Computed properties of TiNi6In (P4/mmm)

TiNi6In was built from VNi6In (P4/mmm; itself a constructed crystal) by replacing V by Ti.

We optimised the atoms and lattice with plane-wave r2SCAN in our DFT code, keeping the symmetry. For comparison we relaxed it with PBEsol (our DFT code).

Computing times, on virtual CPUs of a shared AMD EPYC server
Method | k-points | One run
r2SCAN (our DFT code) | 10×10×5 | 60 s on 1 CPU
PBEsol (our DFT code) | 10×10×5 | 33 s on 1 CPU
SCAN (VASP) | 10×10×5 | not given
HSE06 (our DFT code) | 8×8×4 | 77 s on 4 CPUs
One run is the wall time to compute the 8-atom cell from scratch, at fixed geometry with those k-points, plus any analysis of its bands, orbitals and charges, which differs between methods.

The properties listed below are for a state with no moment on Ni. The resistivity is only the part that phonons cause in a perfect, ordered crystal, by the Boltzmann equation with harmonic phonons and no thermal expansion. In tests, half of 74 compounds measured 1.1 to 2 times r2SCAN's value, or 1.2 to 2.1 times PBEsol's, in part from their defects. A quarter measured more, carbides often several times as much, and a few about a third less than was computed. The mean over directions is the inverse of the mean conductivity, and is near a polycrystal's value.

The crystal is tetragonal (P4/mmm). Its primitive cell in JSON:
{"lattice_angstrom": [[3.6427, 0.0, 0.0], [0.0, 3.6427, 0.0], [0.0, 0.0, 7.2198]], "species": ["Ti", "Ni", "Ni", "Ni", "Ni", "Ni", "Ni", "In"], "fractional": [[0.0, 0.0, 0.0], [0.5, 0.5, 0.0], [0.5, 0.5, 0.5], [0.0, 0.5, 0.2382], [0.0, 0.5, 0.7618], [0.5, 0.0, 0.2382], [0.5, 0.0, 0.7618], [0.0, 0.0, 0.5]]}

Property | Method and value
Formation energy (eV/atom) | r2SCAN gives −0.263, PBEsol gives −0.308
Volume per atom (Å³) | r2SCAN gives 11.98, PBEsol gives 11.85
Resistivity from phonons at 300 K (mean over directions), in μΩ cm | r2SCAN gives 17.9, PBEsol gives 17.4
Bulk modulus (GPa) | PBEsol gives 196

It has no band gap in r2SCAN, and the states at the Fermi level are mainly Ni d. It has none in HSE06 either.

At 0 K, r2SCAN finds no imaginary vibration in a supercell of 256 atoms.